Relaxed point defects in In2TeSe (P-6m2)

Each is one defect in a periodic cell, named by the atoms that it adds and removes. Nearby atoms may have rearranged, and its site needn't be the most stable one. Unless it was free, the lattice is the bulk crystal's, which may come from another functional.

One In vacancy (In27Se14Te14, charge +1), relaxed in r2SCAN+rVV10:
55
Lattice="8.3389 7.2217 0 -2.0847 10.8325 0 0 0 17.249" pbc="T T T"
In 4.147 6.989 1.15
In 6.257 10.849 1.215
In 2.203 10.744 1.443
In 2.03 3.395 1.454
In 0.278 7.181 1.514
In 4.364 14.504 1.492
Te 6.81 7.997 1.606
Te -0.171 11.521 2.782
Te 6.634 16.025 2.782
Te -0.042 4.676 2.897
Te 4.187 4.684 2.862
Te 2.45 8.342 2.921
Te 4.294 12.003 2.916
Se 2.106 3.63 6.04
Se 0.023 7.254 6.028
Se 2.105 10.874 6.038
Se 4.206 14.485 6.029
Se 4.212 7.25 6.062
Se 8.327 7.267 6.051
Se 6.273 10.84 6.056
In 2.112 6.045 7.223
In 0.009 9.67 7.213
In 4.182 9.66 7.247
In 2.123 13.282 7.23
In 6.28 13.266 7.219
In 0.027 2.438 7.254
In 6.281 6.041 7.264
In 0.012 2.426 10.047
In 2.083 6.039 10.025
In 0 9.661 10.012
In 4.169 9.662 10.044
In 2.109 13.286 10.033
In 6.263 13.269 10.016
In 6.278 6.048 10.055
Se 0.019 0.026 11.242
Se 2.092 3.635 11.224
Se 4.163 7.246 11.214
Se -0.007 7.256 11.204
Se 2.069 10.876 11.209
Se 6.257 10.871 11.217
Se 4.195 14.476 11.232
Te 1.891 8.511 14.313
Te 3.971 12.13 14.337
Te 4.07 4.715 14.385
Te -0.054 4.913 14.403
Te 6.105 8.464 14.352
Te -0.271 11.966 14.806
Te 6.149 15.809 14.809
In 3.951 7.205 15.649
In 6.107 10.942 15.69
In 1.98 3.68 15.936
In 2.059 10.808 15.928
In 0.013 7.249 15.988
In 4.041 14.413 15.971
In 7.907 7.404 16.229

One In vacancy (In27Se14Te14, charge -1), loosely relaxed in r2SCAN+rVV10:
55
Lattice="8.3389 7.2217 0 -2.0847 10.8325 0 0 0 17.249" pbc="T T T"
In 2.224 10.714 1.23
In 2.048 3.567 1.296
In 4.047 7.034 1.299
In 6.192 10.842 1.357
In 4.179 14.327 1.541
In -0.004 7.129 1.58
Te 6.516 8.127 2.022
Te -0.302 11.67 1.965
Te 6.223 15.672 2.775
Te -0.018 4.631 2.905
Te 4.075 4.683 2.884
Te 2.162 8.4 2.865
Te 4.107 11.882 2.945
Se 0.019 0.025 5.97
Se 2.1 3.606 6.049
Se 0.03 7.232 6.004
Se 4.201 7.239 6.011
Se 6.269 10.815 6.023
Se 2.075 10.854 6.028
Se 4.189 14.451 6.004
In 0.018 2.396 7.221
In 2.113 6.035 7.203
In 6.297 6.033 7.18
In -0.004 9.643 7.196
In 4.174 9.642 7.205
In 6.282 13.245 7.175
In 2.12 13.259 7.225
In 0.025 2.401 10.02
In 2.117 6.034 10.011
In 6.298 6.047 9.983
In 4.183 9.647 10.006
In 0.005 9.651 9.998
In 6.285 13.243 9.978
In 2.119 13.262 10.023
Se 2.101 3.627 11.203
Se 0.008 7.241 11.176
Se 4.207 7.241 11.19
Se -2.068 10.838 11.227
Se 2.087 10.849 11.196
Se 6.271 10.841 11.19
Se 4.223 14.48 11.173
Te 4.18 12.192 14.242
Te 4.201 4.833 14.319
Te -0.062 4.975 14.346
Te 2.015 8.464 14.316
Te -0.188 12.014 14.738
Te 6.378 8.447 14.788
Te 6.216 15.969 15.191
In 2.186 10.891 15.726
In 2.061 3.78 15.782
In 4.068 7.229 15.789
In 6.19 11.036 15.836
In 0.109 7.233 16.049
In 4.035 14.399 16.015
In -0.019 0.268 16.888

One In vacancy (In27Se14Te14, charge -2, atomic moments summing to 0.7 μB), relaxed in r2SCAN+rVV10:
55
Lattice="8.3389 7.2217 0 -2.0847 10.8325 0 0 0 17.249" pbc="T T T"
In 2.032 3.6 1.425
In -0.035 7.193 1.418
In 4.158 7.218 1.418
In 8.311 7.234 1.415
In 2.039 10.846 1.419
In 6.24 10.814 1.428
In 4.137 14.438 1.421
Te -0.041 4.803 2.92
Te 4.115 4.803 2.88
Te 2.047 8.42 2.857
Te 6.224 8.415 2.91
Te -0.048 12.036 2.911
Te 4.14 12.022 2.879
Te 6.218 15.654 2.871
Se 0.037 7.215 6.034
Se 4.211 7.242 6.033
Se 2.099 10.862 6.027
Se 4.204 14.461 5.984
Se 0.033 0.181 6.42
Se 1.981 3.529 6.431
Se 6.414 10.765 6.389
In 6.297 6.007 7.243
In 0.036 9.615 7.246
In 4.182 9.663 7.236
In 2.151 13.27 7.248
In 6.266 13.254 7.237
In 2.146 6.035 7.252
In 0.063 2.405 8.669
In 2.15 6.03 10.036
In 6.305 5.996 10.036
In 0.045 9.607 10.033
In 4.18 9.651 10.023
In 2.159 13.261 10.035
In 6.269 13.253 10.032
Se 0.041 0.169 10.867
Se 1.993 3.525 10.865
Se 6.421 10.756 10.868
Se 4.22 7.238 11.245
Se 0.035 7.208 11.25
Se 2.109 10.853 11.254
Se 4.212 14.451 11.302
Te -0.047 4.8 14.394
Te 4.114 4.8 14.427
Te 2.045 8.419 14.443
Te 6.222 8.421 14.394
Te -0.045 12.038 14.396
Te 4.141 12.022 14.429
Te 6.218 15.652 14.425
In 2.03 3.599 15.889
In -0.038 7.195 15.884
In 4.157 7.218 15.884
In 8.31 7.232 15.882
In 2.039 10.842 15.885
In 6.236 10.815 15.891
In 4.138 14.439 15.886

One Te vacancy (In28Se14Te13, charge +2), relaxed in r2SCAN+rVV10:
55
Lattice="8.3389 7.2217 0 -2.0847 10.8325 0 0 0 17.249" pbc="T T T"
In 2.056 4.019 1.192
In 7.993 7.022 1.204
In 2.433 10.654 1.205
In -0.013 7.21 1.442
In 6.225 10.826 1.43
In 4.145 14.479 1.408
In 4.129 7.211 1.492
Te -0.001 4.732 2.925
Te 4.095 4.743 2.938
Te 6.284 8.408 2.924
Te 2.019 8.508 2.938
Te 4.103 12.084 2.912
Te 6.26 15.691 2.921
Se 0.021 7.224 6.043
Se 4.19 7.224 6.046
Se -2.048 10.843 6.045
Se 2.085 10.842 6.048
Se 6.273 10.832 6.04
Se 4.187 14.447 6.047
Se 2.1 3.593 6.052
In 0.018 2.404 7.249
In 2.11 6.008 7.231
In 6.287 6.026 7.233
In 4.182 9.635 7.23
In 2.11 13.238 7.248
In 6.278 13.238 7.233
In 0.021 9.628 7.251
In 0.019 2.409 10.043
In 2.107 6.026 10.027
In 6.272 6.024 10.03
In 0.019 9.635 10.045
In 4.191 9.634 10.026
In 2.109 13.241 10.041
In 6.279 13.242 10.029
Se 2.104 3.621 11.221
Se 0.019 7.222 11.217
Se 4.185 7.231 11.214
Se -2.075 10.835 11.23
Se 2.107 10.834 11.227
Se 6.266 10.839 11.219
Se 4.192 14.451 11.214
Te -0.018 12.051 14.335
Te -0.087 4.836 14.385
Te 4.206 4.865 14.37
Te 2.06 8.348 14.402
Te 6.161 8.455 14.404
Te 4.187 12.067 14.385
Te 6.248 15.605 14.39
In 2.078 3.651 15.677
In 8.308 7.231 15.691
In 2.082 10.816 15.691
In -0.022 7.21 15.903
In 4.148 7.212 15.928
In 6.229 10.834 15.896
In 4.153 14.454 15.873

One Te vacancy (In28Se14Te13, charge -2), relaxed in r2SCAN+rVV10:
55
Lattice="8.3389 7.2217 0 -2.0847 10.8325 0 0 0 17.249" pbc="T T T"
In 1.668 3.196 1.43
In 4.101 7.08 1.397
In 0.018 7.242 1.418
In 4.168 14.519 1.384
In 6.034 10.781 1.492
In 1.532 10.907 1.517
In -1.433 11.327 1.479
Te 3.904 4.572 2.713
Te 6.294 8.276 2.737
Te 6.298 15.889 2.715
Te 3.924 12.093 2.799
Te -0.19 4.849 2.872
Te 2.121 8.392 2.882
Se 2.081 3.604 6.031
Se -0.009 7.236 6.02
Se 4.185 7.228 5.988
Se 6.25 10.835 6.013
Se -2.053 10.854 6.014
Se 2.075 10.854 6.029
Se 4.165 14.461 6.006
In -0.003 2.414 7.22
In 2.097 6.04 7.185
In 6.274 6.034 7.189
In 0.01 9.635 7.225
In 4.179 9.628 7.189
In 6.247 13.247 7.203
In 2.099 13.26 7.225
In 0.014 2.402 10.017
In 2.105 6.025 9.994
In 6.278 6.024 9.994
In 0.013 9.633 10.027
In 4.187 9.629 9.99
In 2.105 13.246 10.031
In 6.259 13.239 10.012
Se 2.091 3.627 11.196
Se 0.013 7.22 11.194
Se 4.19 7.228 11.183
Se -2.079 10.834 11.211
Se 2.111 10.83 11.198
Se 6.264 10.822 11.192
Se 4.184 14.462 11.211
Te 0.116 12.042 14.32
Te 4.254 12.047 14.335
Te -0.023 4.795 14.427
Te 4.199 4.8 14.374
Te 2.129 8.41 14.37
Te 6.325 8.404 14.545
Te 6.312 15.701 14.481
In 4.207 14.427 15.84
In 2.11 3.589 15.896
In 0.083 7.21 15.876
In 4.172 7.178 15.868
In 6.237 10.852 15.947
In 2.203 10.842 15.953
In -1.875 10.896 15.98

One Te vacancy (In28Se14Te13, charge +1, atomic moments summing to 0.6 μB), relaxed in r2SCAN+rVV10:
55
Lattice="8.3389 7.2217 0 -2.0847 10.8325 0 0 0 17.249" pbc="T T T"
In 2.015 3.18 1.332
In -1.698 11.056 1.325
In 0.066 7.123 1.413
In 4.116 7.203 1.416
In 1.719 11.084 1.368
In 4.202 14.607 1.406
In 6.125 10.799 1.452
Te 0.032 4.642 2.811
Te 3.978 4.684 2.765
Te 6.38 8.299 2.766
Te 2.045 8.592 2.789
Te 4.001 12.139 2.778
Te 6.386 15.797 2.77
Se 0.02 7.213 6.049
Se 4.191 7.222 6.034
Se 6.268 10.833 6.041
Se 2.103 3.586 6.067
Se -2.043 10.847 6.061
Se 2.091 10.841 6.063
Se 4.199 14.451 6.05
In 2.115 6.01 7.224
In 6.284 6.025 7.226
In 4.192 9.626 7.229
In 2.123 13.243 7.248
In 6.28 13.233 7.242
In 0.01 2.411 7.256
In 0.026 9.617 7.25
In 2.113 6.029 10.028
In 6.269 6.021 10.031
In 0.024 9.626 10.046
In 4.203 9.627 10.033
In 2.12 13.246 10.044
In 6.282 13.238 10.045
In 0.01 2.413 10.052
Se 2.107 3.624 11.212
Se 0.026 7.219 11.231
Se 4.188 7.226 11.229
Se -2.074 10.83 11.22
Se 2.115 10.832 11.215
Se 6.263 10.838 11.247
Se 4.196 14.454 11.231
Te -0.027 12.052 14.19
Te -0.071 4.796 14.421
Te 4.124 4.825 14.426
Te 2.053 8.432 14.44
Te 6.26 15.64 14.42
Te 6.206 8.427 14.452
Te 4.135 12.073 14.471
In 2.039 3.534 15.774
In -2.026 10.875 15.767
In 1.969 10.893 15.786
In -0.005 7.186 15.889
In 4.13 7.218 15.894
In 6.208 10.83 15.926
In 4.161 14.506 15.883

One Te vacancy (In28Se14Te13, charge -1, atomic moments summing to 0.6 μB), relaxed in r2SCAN+rVV10:
55
Lattice="8.3389 7.2217 0 -2.0847 10.8325 0 0 0 17.249" pbc="T T T"
In 1.825 3.145 1.409
In 4.116 7.106 1.401
In 0.042 7.179 1.418
In -1.513 11.243 1.448
In 4.193 14.57 1.41
In 6.08 10.779 1.477
In 1.605 10.995 1.48
Te 6.334 8.274 2.747
Te 3.936 4.607 2.76
Te -0.09 4.75 2.849
Te 2.105 8.468 2.831
Te 3.973 12.112 2.791
Te 6.358 15.858 2.751
Se 2.086 3.599 6.036
Se 0.001 7.232 6.018
Se 4.185 7.229 5.994
Se 2.073 10.849 6.021
Se 6.255 10.837 6.014
Se -2.055 10.856 6.024
Se 4.177 14.458 6.009
In -0.002 2.417 7.23
In 2.101 6.033 7.188
In 6.273 6.031 7.193
In 0.011 9.632 7.225
In 4.178 9.633 7.191
In 6.259 13.245 7.204
In 2.106 13.251 7.218
In 0.013 2.41 10.028
In 2.11 6.031 9.993
In 6.271 6.026 9.997
In 0.019 9.632 10.026
In 4.194 9.629 9.994
In 2.108 13.247 10.021
In 6.274 13.241 10.01
Se 2.099 3.633 11.192
Se 0.02 7.22 11.199
Se 4.187 7.23 11.195
Se -2.08 10.831 11.204
Se 2.116 10.833 11.193
Se 6.26 10.836 11.207
Se 4.19 14.457 11.199
Te 0.037 12.043 14.263
Te -0.037 4.79 14.439
Te 4.161 4.801 14.403
Te 2.096 8.432 14.425
Te 4.181 12.055 14.435
Te 6.282 8.409 14.513
Te 6.291 15.682 14.464
In 2.082 3.549 15.869
In 0.039 7.197 15.887
In 4.161 7.188 15.88
In 6.226 10.838 15.944
In -1.939 10.889 15.931
In 2.061 10.874 15.909
In 4.189 14.477 15.877

One Se vacancy (In28Se13Te14, charge +2), relaxed in r2SCAN+rVV10:
55
Lattice="8.3389 7.2217 0 -2.0847 10.8325 0 0 0 17.249" pbc="T T T"
In 2.065 3.608 1.35
In 8.326 7.221 1.334
In -0.013 7.228 1.353
In 4.164 7.222 1.359
In 2.069 10.836 1.362
In 6.242 10.832 1.352
In 4.158 14.443 1.357
Te -0.023 4.819 2.806
Te 4.144 4.809 2.806
Te 2.068 8.425 2.81
Te 6.248 8.422 2.813
Te -0.034 12.031 2.814
Te 4.152 12.035 2.815
Te 6.232 15.66 2.812
Se 2.101 3.603 5.969
Se 0.003 7.23 5.973
Se 4.185 7.215 5.979
Se 2.163 10.807 5.984
Se 6.299 10.892 5.982
Se 4.129 14.436 5.986
In 2.093 6.017 7.184
In 4.279 9.625 7.222
In 2.065 13.18 7.227
In 6.232 13.313 7.226
In 0.022 2.867 7.391
In 5.877 5.789 7.4
In 0.414 9.422 7.373
In 2.099 6.018 10.017
In 4.203 9.626 10.031
In 2.093 13.229 10.036
In 6.26 13.254 10.034
In 0.02 2.436 10.18
In 6.246 6.006 10.191
In 0.038 9.621 10.169
Se 2.129 3.634 11.245
Se 0.012 7.194 11.232
Se 4.148 7.24 11.243
Se -2.07 10.837 11.233
Se 2.131 10.84 11.239
Se 6.247 10.857 11.241
Se 4.171 14.413 11.251
Te -0.019 4.817 14.362
Te 4.151 4.816 14.376
Te 2.066 8.425 14.372
Te 6.226 8.425 14.371
Te -0.016 12.036 14.368
Te 4.141 12.033 14.367
Te 6.232 15.638 14.371
In 2.068 3.613 15.822
In -0.007 7.219 15.826
In 4.155 7.218 15.832
In 8.326 7.22 15.812
In 2.073 10.827 15.833
In 6.241 10.838 15.819
In 4.155 14.436 15.829

One Se vacancy (In28Se13Te14, charge -2), relaxed in r2SCAN+rVV10:
55
Lattice="8.3389 7.2217 0 -2.0847 10.8325 0 0 0 17.249" pbc="T T T"
In 2.068 3.619 1.419
In -0.002 7.218 1.401
In 4.16 7.214 1.411
In 8.328 7.219 1.367
In 2.084 10.847 1.396
In 6.253 10.838 1.416
In 4.155 14.45 1.409
Te -0.016 4.823 2.89
Te 4.147 4.811 2.886
Te 2.068 8.439 2.857
Te 6.248 8.415 2.87
Te -0.03 12.026 2.859
Te 4.161 12.047 2.871
Te 6.243 15.66 2.859
Se 2.238 10.989 6.009
Se 1.926 3.448 6.138
Se 3.985 7.23 6.072
Se -0.027 7.359 6.088
Se 4.228 14.743 6.139
Se 6.324 10.814 6.152
In -0.2 10.073 6.975
In -0.126 1.668 7.101
In 6.365 6.531 7.148
In 1.927 5.95 7.221
In 4.163 9.665 7.214
In 6.256 13.304 7.193
In 2.13 13.375 7.195
In 0.064 2.212 9.895
In 0.107 9.568 9.857
In 2.079 5.962 10.016
In 6.338 6.027 9.966
In 4.173 9.606 10.012
In 2.164 13.216 9.998
In 6.311 13.208 9.997
Se 2.1 3.53 11.146
Se 6.332 10.762 11.118
Se 0.031 7.151 11.244
Se 4.163 7.188 11.193
Se 2.156 10.849 11.248
Se 4.226 14.426 11.203
Se -2.004 10.74 11.287
Te -0.014 4.798 14.413
Te 4.151 4.807 14.42
Te 2.066 8.422 14.418
Te 6.224 8.426 14.399
Te -0.009 12.047 14.405
Te 4.17 12.036 14.419
Te 6.239 15.631 14.406
In 8.329 7.219 15.84
In 2.076 3.608 15.891
In -0.011 7.209 15.874
In 4.161 7.22 15.879
In 2.08 10.84 15.868
In 6.252 10.822 15.888
In 4.165 14.444 15.883

One Se vacancy (In28Se13Te14, charge -4), relaxed in r2SCAN+rVV10:
55
Lattice="8.3389 7.2217 0 -2.0847 10.8325 0 0 0 17.249" pbc="T T T"
In 4.086 7.229 1.44
In 6.186 10.809 1.421
In 4.138 14.427 1.419
In 1.995 3.523 1.5
In -0.07 7.19 1.463
In 1.94 10.836 1.47
In 6.249 18.015 1.477
Te -0.09 4.779 2.927
Te 4.107 4.796 2.868
Te 2 8.406 2.934
Te 6.203 8.395 2.893
Te 4.096 12.011 2.878
Te 6.187 15.62 2.961
Te -0.119 12.005 3.086
Se 4.17 7.294 6.049
Se 2.284 3.656 6.099
Se 0.112 7.078 6.102
Se 6.329 10.825 6.102
Se 2.286 10.922 6.067
Se 4.338 14.539 6.116
In -0.367 9.955 6.437
In 0.127 1.854 6.816
In 6.659 6.42 6.993
In 6.355 13.212 7.247
In 2.279 13.313 7.231
In 2.217 6.003 7.284
In 4.259 9.656 7.255
In -0.132 9.713 9.561
In 0.015 2.323 9.773
In 6.227 6.025 9.889
In 4.182 9.651 10.049
In 6.295 13.214 10.038
In 2.176 13.272 10.02
In 2.143 6.039 10.062
Se 0.024 7.294 11.103
Se 2.023 10.825 11.085
Se 2.127 3.593 11.169
Se 6.296 10.819 11.226
Se 6.253 18.043 11.213
Se 4.158 7.288 11.314
Se 4.238 14.419 11.279
Te 2.039 8.431 14.425
Te -0.048 12.025 14.438
Te 4.14 12.033 14.351
Te 6.205 15.656 14.419
Te -0.042 4.819 14.475
Te 4.093 4.79 14.459
Te 6.22 8.402 14.46
In 4.115 7.218 15.908
In -0.04 7.258 15.92
In 6.185 10.832 15.888
In 2.084 10.856 15.913
In 4.143 14.417 15.881
In 6.241 18.038 15.934
In 2.031 3.578 15.956

One Se vacancy (In28Se13Te14, charge -3, atomic moments summing to 0.6 μB), relaxed in r2SCAN+rVV10:
55
Lattice="8.3389 7.2217 0 -2.0847 10.8325 0 0 0 17.249" pbc="T T T"
In 2.022 3.583 1.447
In 4.106 7.214 1.447
In 8.301 7.199 1.434
In 6.2 10.82 1.422
In 4.122 14.454 1.424
In -0.051 7.206 1.45
In 2.011 10.831 1.453
Te -0.069 4.791 2.905
Te 4.105 4.797 2.903
Te 2.019 8.42 2.922
Te 6.204 8.408 2.899
Te 4.119 12.04 2.881
Te 6.195 15.639 2.925
Te -0.086 12.021 2.95
Se 2.296 10.956 6.034
Se 2.151 3.495 6.104
Se 0.12 7.105 6.075
Se 4.159 7.222 6.074
Se 6.324 10.814 6.089
Se 4.35 14.644 6.138
In -0.344 9.949 6.482
In -0.042 1.855 7.038
In 6.593 6.469 7.109
In 2.152 5.9 7.245
In 4.226 9.639 7.223
In 6.364 13.231 7.22
In 2.273 13.331 7.212
In -0.064 9.69 9.591
In 0.037 2.35 9.902
In 2.138 5.998 10.028
In 6.308 6.062 9.957
In 4.189 9.643 10.019
In 6.327 13.215 10.013
In 2.19 13.259 10.005
Se 0.054 7.264 11.112
Se 2.07 10.83 11.104
Se 2.155 3.582 11.198
Se 4.174 7.255 11.248
Se 6.282 10.825 11.225
Se 4.261 14.444 11.227
Se -2.035 10.827 11.257
Te -0.061 4.809 14.441
Te 4.102 4.806 14.435
Te 2.024 8.426 14.436
Te 6.197 8.405 14.437
Te -0.053 12.029 14.426
Te 4.109 12.027 14.415
Te 6.202 15.638 14.425
In 2.032 3.597 15.911
In -0.049 7.222 15.912
In 4.111 7.215 15.911
In 8.301 7.208 15.898
In 2.036 10.84 15.913
In 6.194 10.819 15.893
In 4.122 14.437 15.893

One interstitial In atom (In29Se14Te14, charge +1), relaxed in r2SCAN+rVV10:
57
Lattice="8.3389 7.2217 0 -2.0847 10.8325 0 0 0 17.249" pbc="T T T"
In 8.17 7.147 1.186
In 4.132 7.415 1.175
In 2.063 10.81 1.24
In 6.426 10.774 1.199
In 2.042 3.687 1.256
In 4.215 14.493 1.28
In -0.019 7.24 1.365
Te 4.157 4.97 2.618
Te -0.128 12.017 2.581
Te 4.264 11.984 2.595
Te 6.22 8.435 2.75
Te -0.002 4.823 2.819
Te 2.069 8.47 2.792
Te 6.234 15.682 2.821
In 2.086 13.242 4.329
Se 0.018 7.213 6.079
Se 4.186 7.21 6.085
Se 6.265 10.807 6.081
Se 6.254 18.042 6.089
Se 2.105 3.573 6.282
Se 2.094 10.841 6.277
Se 4.146 14.404 6.29
In -0.048 2.354 7.344
In 2.103 6.067 7.317
In 6.265 6.065 7.334
In -0.045 9.585 7.324
In 4.235 9.585 7.331
In 6.331 13.182 7.317
In 2.086 13.214 7.609
In 0.001 2.378 10.137
In 2.107 6.019 10.102
In 6.276 6.025 10.125
In 0.002 9.613 10.112
In 4.199 9.608 10.122
In 6.288 13.214 10.105
In 2.097 13.23 10.352
Se 2.044 3.636 11.331
Se 0.018 7.208 11.271
Se 4.178 7.202 11.298
Se -2.063 10.811 11.316
Se 2.096 10.766 11.328
Se 6.26 10.828 11.304
Se 4.235 14.459 11.321
Te 6.242 8.433 14.198
Te 4.172 4.813 14.337
Te -0.001 4.871 14.3
Te 2.008 8.416 14.29
Te -0.033 12.055 14.345
Te 6.263 15.6 14.293
Te 4.155 12.032 14.353
In 8.273 7.184 15.679
In 4.162 7.28 15.665
In 2.062 10.807 15.739
In 6.299 10.797 15.691
In 2.058 3.646 15.752
In -0.015 7.228 15.837
In 4.189 14.453 15.773

One interstitial In atom (In29Se14Te14, charge +3), relaxed in r2SCAN+rVV10:
57
Lattice="8.3389 7.2217 0 -2.0847 10.8325 0 0 0 17.249" pbc="T T T"
In 4.252 14.49 1.139
In 1.982 3.666 1.179
In 2.016 10.716 1.172
In 6.433 10.759 1.338
In 8.207 7.12 1.355
In -0.012 7.211 1.373
In 4.135 7.416 1.362
Te 4.119 12.035 2.542
Te 4.165 4.773 2.594
Te 0.005 12.071 2.647
Te 0.043 4.816 2.878
Te 6.246 8.43 2.898
Te 2.026 8.469 2.878
Te 6.2 15.589 2.851
In 2.134 13.235 4.417
Se 0.019 7.222 6.041
Se 4.174 7.257 6.033
Se 6.314 10.826 6.018
Se 6.236 18.024 6.041
Se 2.237 3.542 6.226
Se 2.089 10.986 6.221
Se 4.057 14.349 6.243
In 0.006 2.344 7.264
In 2.121 6.086 7.271
In 6.22 6.062 7.268
In -0.051 9.603 7.267
In 4.26 9.65 7.258
In 6.337 13.176 7.276
In 2.094 13.234 7.751
In 0.027 2.416 10.072
In 2.105 6.011 10.076
In 6.266 6.005 10.073
In 0.024 9.64 10.073
In 4.181 9.643 10.065
In 6.264 13.233 10.082
In 2.102 13.241 10.482
Se 0.012 7.227 11.215
Se 4.187 7.231 11.217
Se -2.076 10.837 11.218
Se 6.264 10.822 11.232
Se 2.022 3.661 11.352
Se 2.099 10.743 11.35
Se 4.261 14.49 11.355
Te -0.088 4.854 14.307
Te 4.143 4.861 14.329
Te 2.053 8.347 14.326
Te -0.062 12.039 14.309
Te 4.157 11.995 14.332
Te 6.304 15.689 14.325
Te 6.223 8.415 14.388
In 4.191 14.457 15.642
In 2.026 3.64 15.673
In 2.034 10.786 15.672
In -0.016 7.21 15.84
In 4.141 7.227 15.823
In 8.334 7.228 15.811
In 6.249 10.836 15.8

One interstitial In atom (In29Se14Te14, charge -1), loosely relaxed in r2SCAN+rVV10:
57
Lattice="8.3389 7.2217 0 -2.0847 10.8325 0 0 0 17.249" pbc="T T T"
In 4.154 7.406 1.248
In 2.025 3.676 1.314
In 8.196 7.256 1.265
In 2.073 10.839 1.313
In 6.38 10.862 1.29
In 4.208 14.514 1.312
In -0.032 7.257 1.38
Te 4.146 4.964 2.688
Te -0.078 12.049 2.708
Te 4.212 12.047 2.717
Te 2.054 8.469 2.821
Te 6.205 8.479 2.826
Te 6.239 15.721 2.828
Te 0.015 4.858 2.879
In 2.071 13.338 4.496
Se 0.035 0.096 6.045
Se 0.09 7.282 6.048
Se 1.706 3.778 6.137
Se 4.255 7.111 6.065
Se 6.089 10.807 6.061
Se 2.066 10.597 6.17
Se 4.5 14.521 6.223
In -0.19 2.441 7.303
In 2.104 6.1 7.291
In 6.385 6.067 7.296
In 4.144 9.494 7.305
In -0.073 9.617 7.3
In 6.468 13.181 7.279
In 2.054 13.307 7.292
In -0.043 2.374 10.082
In 2.118 6.015 10.073
In 6.311 6.011 10.082
In -0.019 9.582 10.083
In 4.174 9.553 10.09
In 2.129 13.182 10.104
In 6.332 13.176 10.068
Se 2.043 3.597 11.222
Se 4.269 14.434 11.245
Se 0.033 7.193 11.292
Se 4.211 7.157 11.301
Se 2.072 10.722 11.281
Se -2.059 10.825 11.309
Se 6.218 10.793 11.302
Te 6.253 8.405 14.217
Te -0.005 4.838 14.323
Te 2.04 8.394 14.347
Te 6.269 15.593 14.299
Te 4.169 4.771 14.366
Te -0.033 12.009 14.376
Te 4.175 11.981 14.367
In 4.199 7.235 15.736
In 2.05 3.601 15.799
In 6.312 10.749 15.769
In 2.074 10.8 15.802
In 4.207 14.406 15.792
In 6.179 17.987 15.758
In -0.022 7.203 15.858

One interstitial In atom (In29Se14Te14, charge +2, atomic moments summing to 0.6 μB), relaxed in r2SCAN+rVV10:
57
Lattice="8.3389 7.2217 0 -2.0847 10.8325 0 0 0 17.249" pbc="T T T"
In 2.014 3.68 1.216
In 2.047 10.768 1.2
In 4.226 14.5 1.213
In 8.184 7.138 1.257
In 4.136 7.421 1.258
In 6.428 10.763 1.251
In -0.016 7.23 1.359
Te 4.156 4.88 2.616
Te -0.062 12.041 2.609
Te 4.195 12.014 2.569
Te 0.009 4.822 2.837
Te 6.233 8.435 2.819
Te 2.048 8.47 2.827
Te 6.22 15.644 2.831
In 2.106 13.234 4.375
Se 0.016 7.215 6.069
Se 4.179 7.233 6.066
Se 6.289 10.814 6.056
Se 6.244 18.028 6.072
Se 2.174 3.553 6.259
Se 2.089 10.912 6.253
Se 4.1 14.375 6.264
In -0.021 2.347 7.311
In 2.112 6.073 7.3
In 6.241 6.059 7.308
In -0.049 9.592 7.306
In 4.245 9.617 7.301
In 6.33 13.178 7.303
In 2.095 13.221 7.685
In 0.014 2.395 10.111
In 2.105 6.009 10.096
In 6.27 6.011 10.106
In 0.013 9.626 10.103
In 4.189 9.623 10.1
In 6.274 13.222 10.101
In 2.101 13.232 10.42
Se 0.015 7.214 11.249
Se 2.034 3.644 11.349
Se 4.181 7.214 11.263
Se -2.073 10.825 11.274
Se 2.098 10.752 11.348
Se 6.262 10.822 11.274
Se 4.247 14.471 11.345
Te 4.159 4.834 14.326
Te -0.039 4.861 14.296
Te 2.036 8.384 14.302
Te 6.233 8.425 14.274
Te 4.157 12.023 14.335
Te -0.041 12.05 14.321
Te 6.281 15.644 14.31
In 2.045 3.643 15.711
In 8.304 7.213 15.733
In 4.158 7.253 15.734
In 2.054 10.798 15.699
In 6.274 10.816 15.729
In 4.187 14.459 15.713
In -0.012 7.218 15.83

One interstitial Te atom (In28Se14Te15, charge +2), loosely relaxed in r2SCAN+rVV10:
57
Lattice="8.3389 7.2217 0 -2.0847 10.8325 0 0 0 17.249" pbc="T T T"
Te 1.34 3.524 0.312
In 2.297 10.794 1.128
In 8.12 7.198 1.253
In 6.312 10.976 1.331
In -0.045 7.217 1.406
In 4.052 7.293 1.445
In 4.024 14.443 1.387
Te -0.004 12.351 2.121
Te 1.947 8.581 2.84
Te 6.221 8.574 2.775
Te 4.059 12.057 2.848
Te 6.158 15.724 2.785
Te 4.431 5.08 3.161
Te -0.473 5.138 3.29
In 1.991 3.954 3.64
Se -2.066 10.772 6.008
Se 2.083 10.776 6.027
Se 4.241 14.349 6.043
Se 0.04 7.217 6.107
Se 4.18 7.195 6.068
Se 6.251 10.758 6.073
Se 2.097 3.544 6.298
In 6.281 5.936 7.21
In -0.116 2.246 7.308
In 2.117 6.102 7.339
In 0.01 9.627 7.283
In 4.163 9.585 7.259
In 2.256 13.1 7.288
In 6.321 13.163 7.273
In 6.26 5.94 10.004
In 4.2 9.577 10.036
In -0.01 2.316 10.089
In 2.105 5.991 10.113
In 0.006 9.592 10.07
In 2.144 13.165 10.071
In 6.288 13.168 10.058
Se 2.107 3.536 11.191
Se 0.004 7.187 11.242
Se 4.21 7.177 11.217
Se 2.122 10.761 11.228
Se 6.265 10.768 11.246
Se 4.207 14.391 11.224
Se 6.222 17.967 11.241
Te -0.037 11.671 14.067
Te -0.128 4.862 14.195
Te 4.342 4.896 14.225
Te 4.15 12.045 14.268
Te 2.08 8.267 14.352
Te 6.167 8.423 14.436
Te 6.223 15.534 14.476
In 2.155 3.428 14.902
In 2.121 10.741 15.626
In 8.308 7.206 15.757
In 6.223 10.874 15.798
In 0.022 7.128 15.878
In 4.122 7.143 15.917
In 4.095 14.359 15.865
